Relaxed structures: Fd-3m C(100) on Pcca BiGaO3(100)

8 cells of C(100) on 1 of BiGaO3(100), with [011] along [010]; the film is strained by +2.2% and −1.9% in the plane and +0.0% along its normal. The learned potential PET-MAD placed the film on the substrate, for up to three pairs of terminations. DFT then relaxed up to 6 Å on each side of the interface, with the rest of the substrate held and the rest of the film rigid, and the same atoms of each slab alone.

The interface (Bi14C128Ga14H16O42), relaxed in r2SCAN+rVV10:
214
Lattice="5.1431 0 0 0 9.8779 0 0 0 48" pbc="T T F"
O 3.679 4.163 7.195
O 3.116 6.975 7.302
O 1.654 9.649 7.317
Bi 4.786 5.827 7.647
Bi 0.261 1.045 8.08
Ga 2.668 8.46 8.219
Ga 2.75 3.908 8.722
O 4.213 9.347 8.831
O 0.973 4.083 8.899
O 3.402 2.423 9.593
O 3.691 5.306 9.801
O 1.954 7.8 9.825
O 1.083 0.722 10.075
Bi 0.038 8.764 10.813
Ga 2.596 1.407 10.908
Bi 0.042 3.749 10.874
Ga 2.566 6.405 10.88
O 1.085 5.54 11.565
O 3.913 0.478 11.756
O 1.838 2.521 12.206
O 3.322 7.296 12.326
O 3.956 4.435 12.73
O 1.187 9.374 12.73
Bi 0 1.125 13.572
Ga 2.572 3.549 13.572
Bi 0 6.064 13.572
Ga 2.572 8.488 13.572
O 1.187 4.435 14.412
O 3.956 9.374 14.412
O 3.289 2.47 14.925
O 1.854 7.408 14.925
O 1.187 0.504 15.437
O 3.956 5.443 15.437
Ga 2.572 1.39 16.278
Bi 0 3.814 16.278
Ga 2.572 6.329 16.278
Bi 0 8.753 16.278
O 3.956 0.504 17.119
O 1.187 5.443 17.119
O 1.854 2.47 17.631
O 3.289 7.408 17.631
O 3.956 4.435 18.144
O 1.187 9.374 18.144
Bi 0 1.125 18.985
Ga 2.572 3.549 18.985
Bi 0 6.064 18.985
Ga 2.572 8.488 18.985
O 1.187 4.435 19.826
O 3.956 9.374 19.826
O 1.853 7.351 20.317
O 3.208 2.499 20.397
O 1.194 0.422 20.775
O 4.127 5.607 21.045
Bi 5.103 3.736 21.58
Ga 2.497 1.32 21.689
Ga 2.603 6.425 21.749
Bi 5.085 8.761 21.783
O 4.005 0.67 22.549
O 1.61 5.075 22.559
O 1.578 2.335 22.976
O 3.135 7.635 23.058
O 1.185 9.582 23.432
O 4.13 3.514 23.601
Ga 2.36 3.836 23.734
Bi 5.121 1.276 24.352
Ga 2.303 8.592 24.547
Bi 4.761 5.86 24.763
O 4.171 9.221 25.212
O 1.511 4.269 25.307
O 1.647 6.877 25.289
C 2.151 9.246 26.548
C 2.154 4.356 26.568
C 3.8 4.42 26.563
C 2.155 6.818 26.604
C 3.807 6.811 26.633
C 3.765 9.267 26.571
C 2.257 1.881 26.702
C 3.666 1.886 26.699
C 1.77 0.614 27.349
C 4.168 3.155 27.339
C 4.146 0.628 27.377
C 1.794 3.131 27.394
C 1.763 5.584 27.398
C 1.789 8.051 27.421
C 4.163 8.05 27.406
C 4.119 5.596 27.469
C 0.391 0.648 28.176
C 0.397 3.123 28.176
C 0.377 5.587 28.228
C 0.398 8.058 28.215
C 2.958 0.622 28.403
C 2.973 3.144 28.405
C 2.941 5.586 28.423
C 2.967 8.053 28.409
C 0.392 1.885 29.114
C 0.389 4.348 29.137
C 0.389 6.824 29.149
C 0.391 9.296 29.131
C 2.966 1.882 29.235
C 2.954 4.355 29.267
C 2.953 6.822 29.263
C 2.963 9.285 29.26
C 1.668 1.883 30.075
C 4.257 1.882 30.076
C 1.662 4.348 30.091
C 4.253 4.351 30.089
C 1.665 6.824 30.092
C 4.25 6.821 30.09
C 1.666 9.292 30.086
C 4.258 9.291 30.088
C 1.674 0.647 30.977
C 4.246 0.647 30.977
C 1.674 3.117 30.977
C 4.246 3.117 30.977
C 1.674 5.586 30.977
C 4.246 5.586 30.977
C 1.674 8.056 30.977
C 4.246 8.056 30.977
C 0.388 0.647 31.866
C 2.96 0.647 31.866
C 0.388 3.117 31.866
C 2.96 3.117 31.866
C 0.388 5.586 31.866
C 2.96 5.586 31.866
C 0.388 8.056 31.866
C 2.96 8.056 31.866
C 0.388 1.882 32.757
C 2.96 1.882 32.757
C 0.388 4.352 32.757
C 2.96 4.352 32.757
C 0.388 6.821 32.757
C 2.96 6.821 32.757
C 0.388 9.29 32.757
C 2.96 9.29 32.757
C 1.674 1.882 33.646
C 4.246 1.882 33.646
C 1.674 4.352 33.646
C 4.246 4.352 33.646
C 1.674 6.821 33.646
C 4.246 6.821 33.646
C 1.674 9.291 33.646
C 4.246 9.291 33.646
C 1.674 0.647 34.536
C 4.246 0.647 34.536
C 1.674 3.117 34.536
C 4.246 3.117 34.536
C 1.674 5.586 34.536
C 4.246 5.586 34.536
C 1.674 8.056 34.536
C 4.246 8.056 34.536
C 0.388 0.647 35.425
C 2.96 0.647 35.425
C 0.388 3.117 35.425
C 2.96 3.117 35.425
C 0.388 5.586 35.425
C 2.96 5.586 35.425
C 0.388 8.056 35.425
C 2.96 8.056 35.425
C 0.389 1.882 36.312
C 2.96 1.882 36.312
C 0.389 4.351 36.312
C 2.96 4.351 36.312
C 0.389 6.821 36.312
C 2.96 6.821 36.312
C 0.389 9.29 36.312
C 2.96 9.29 36.312
C 1.675 1.882 37.199
C 4.246 1.882 37.199
C 1.675 4.351 37.199
C 4.246 4.351 37.199
C 1.675 6.821 37.199
C 4.246 6.821 37.199
C 1.675 9.29 37.199
C 4.246 9.29 37.199
C 1.673 0.648 38.084
C 4.244 0.648 38.084
C 1.673 3.117 38.084
C 4.244 3.117 38.084
C 1.673 5.587 38.084
C 4.244 5.587 38.084
C 1.673 8.056 38.084
C 4.244 8.056 38.084
C 0.383 0.648 38.981
C 2.955 0.648 38.981
C 0.383 3.117 38.981
C 2.955 3.117 38.981
C 0.383 5.587 38.981
C 2.955 5.587 38.981
C 0.383 8.056 38.981
C 2.955 8.056 38.981
C 0.538 1.883 39.822
C 3.109 1.883 39.822
C 0.538 4.353 39.822
C 3.109 4.353 39.822
C 0.538 6.822 39.822
C 3.109 6.822 39.822
C 0.538 9.292 39.822
C 3.109 9.292 39.822
H 1.536 1.881 40.108
H 4.107 1.881 40.108
H 1.536 4.35 40.108
H 4.107 4.35 40.108
H 1.536 6.819 40.108
H 4.107 6.819 40.108
H 1.536 9.289 40.108
H 4.107 9.289 40.108
H 0.099 1.884 40.819
H 2.671 1.884 40.819
H 0.099 4.354 40.819
H 2.671 4.354 40.819
H 0.099 6.823 40.819
H 2.671 6.823 40.819
H 0.099 9.293 40.819
H 2.671 9.293 40.819

The strained slab of Fd-3m C(100) alone (C128H16), relaxed in r2SCAN+rVV10:
144
Lattice="5.1431 0 0 0 9.8779 0 0 0 28" pbc="T T F"
C 2.266 1.855 6.923
C 3.646 1.856 6.922
C 2.268 4.326 6.922
C 3.648 4.325 6.923
C 2.267 6.794 6.922
C 3.646 6.794 6.923
C 2.265 9.264 6.924
C 3.645 9.264 6.924
C 1.774 0.621 7.604
C 4.137 0.622 7.604
C 1.777 3.091 7.603
C 4.138 3.09 7.604
C 1.775 5.56 7.604
C 4.138 5.56 7.605
C 1.774 8.028 7.604
C 4.137 8.029 7.604
C 0.384 0.623 8.399
C 0.386 3.094 8.397
C 0.386 5.561 8.4
C 0.384 8.034 8.4
C 2.955 0.623 8.675
C 2.957 3.089 8.676
C 2.956 5.559 8.676
C 2.955 8.03 8.676
C 0.385 1.859 9.345
C 0.385 4.326 9.349
C 0.383 6.798 9.346
C 0.384 9.267 9.35
C 2.957 1.856 9.512
C 2.957 4.324 9.509
C 2.955 6.795 9.509
C 2.956 9.265 9.509
C 1.656 1.856 10.322
C 4.257 1.856 10.322
C 1.658 4.326 10.322
C 4.255 4.325 10.322
C 1.656 6.795 10.322
C 4.254 6.795 10.322
C 1.658 9.264 10.322
C 4.254 9.264 10.322
C 1.671 0.621 11.212
C 4.243 0.621 11.212
C 1.671 3.091 11.212
C 4.243 3.091 11.212
C 1.671 5.56 11.212
C 4.243 5.56 11.212
C 1.671 8.03 11.212
C 4.243 8.03 11.212
C 0.385 0.621 12.102
C 2.957 0.621 12.102
C 0.385 3.091 12.102
C 2.957 3.091 12.102
C 0.385 5.56 12.102
C 2.957 5.56 12.102
C 0.385 8.03 12.102
C 2.957 8.03 12.102
C 0.385 1.856 12.992
C 2.957 1.856 12.992
C 0.385 4.325 12.992
C 2.957 4.325 12.992
C 0.385 6.795 12.992
C 2.957 6.795 12.992
C 0.385 9.264 12.992
C 2.957 9.264 12.992
C 1.671 1.856 13.882
C 4.243 1.856 13.882
C 1.671 4.326 13.882
C 4.243 4.326 13.882
C 1.671 6.795 13.882
C 4.243 6.795 13.882
C 1.671 9.264 13.882
C 4.243 9.264 13.882
C 1.671 0.621 14.772
C 4.243 0.621 14.772
C 1.671 3.091 14.772
C 4.243 3.091 14.772
C 1.671 5.56 14.772
C 4.243 5.56 14.772
C 1.671 8.03 14.772
C 4.243 8.03 14.772
C 0.385 0.621 15.661
C 2.957 0.621 15.661
C 0.385 3.091 15.661
C 2.957 3.091 15.661
C 0.385 5.56 15.661
C 2.957 5.56 15.661
C 0.385 8.03 15.661
C 2.957 8.03 15.661
C 0.386 1.856 16.548
C 2.957 1.856 16.548
C 0.386 4.325 16.548
C 2.957 4.325 16.548
C 0.386 6.795 16.548
C 2.957 6.795 16.548
C 0.386 9.264 16.548
C 2.957 9.264 16.548
C 1.672 1.856 17.434
C 4.243 1.856 17.434
C 1.672 4.325 17.434
C 4.243 4.325 17.434
C 1.672 6.795 17.434
C 4.243 6.795 17.434
C 1.672 9.264 17.434
C 4.243 9.264 17.434
C 1.67 0.622 18.319
C 4.241 0.622 18.319
C 1.67 3.091 18.319
C 4.241 3.091 18.319
C 1.67 5.561 18.319
C 4.241 5.561 18.319
C 1.67 8.03 18.319
C 4.241 8.03 18.319
C 0.38 0.622 19.216
C 2.952 0.622 19.216
C 0.38 3.091 19.216
C 2.952 3.091 19.216
C 0.38 5.561 19.216
C 2.952 5.561 19.216
C 0.38 8.03 19.216
C 2.952 8.03 19.216
C 0.535 1.857 20.058
C 3.106 1.857 20.058
C 0.535 4.327 20.058
C 3.106 4.327 20.058
C 0.535 6.796 20.058
C 3.106 6.796 20.058
C 0.535 9.266 20.058
C 3.106 9.266 20.058
H 1.533 1.854 20.344
H 4.104 1.854 20.344
H 1.533 4.324 20.344
H 4.104 4.324 20.344
H 1.533 6.793 20.344
H 4.104 6.793 20.344
H 1.533 9.263 20.344
H 4.104 9.263 20.344
H 0.096 1.858 21.055
H 2.667 1.858 21.055
H 0.096 4.328 21.055
H 2.667 4.328 21.055
H 0.096 6.797 21.055
H 2.667 6.797 21.055
H 0.096 9.267 21.055
H 2.667 9.267 21.055
